Relaxed point defects in LiYTe5 (Cmcm)

Each is one defect in a periodic cell, named by the atoms that it adds and removes. Nearby atoms may have rearranged, and its site needn't be the most stable one. Unless it was free, the lattice is the bulk crystal's, which may come from another functional.

One interstitial H atom (HLi4Te20Y4), relaxed in r2SCAN with the lattice free:
29
Lattice="-2.1469 -8.3093 0.5272 6.5279 -8.3337 0.6088 -6.3517 -9.2216 14.7048" pbc="T T T"
H 1.065 -4.157 0.323
Te 2.455 -4.958 1.406
Te 4.368 -12.975 1.626
Te -2.001 -9.762 3.022
Te 2.27 -9.671 3.179
Te 0.073 -5.487 3.815
Li -2.03 -7.266 4.363
Te 2.329 -13.821 4.473
Y 0.127 -11.486 4.526
Y 4.448 -11.462 4.46
Li 0.055 -15.504 5.221
Te -2.068 -9.708 5.825
Te 2.292 -9.749 5.973
Te -2.135 -5.02 6.36
Te 0.033 -13.242 7.15
Te -2.086 -12.516 8.992
Te 0.127 -20.937 9.338
Te 0.015 -16.12 9.988
Te -4.3 -16.137 10.054
Li -2.192 -10.27 10.989
Li 0.105 -18.675 11.267
Y -6.495 -14.359 11.353
Y -2.142 -14.408 11.5
Te -4.295 -12.049 11.536
Te -2.17 -20.358 12.014
Te 0.036 -16.199 12.782
Te -4.368 -16.083 12.857
Te -6.676 -12.578 13.945
Te -4.209 -21.204 14.862
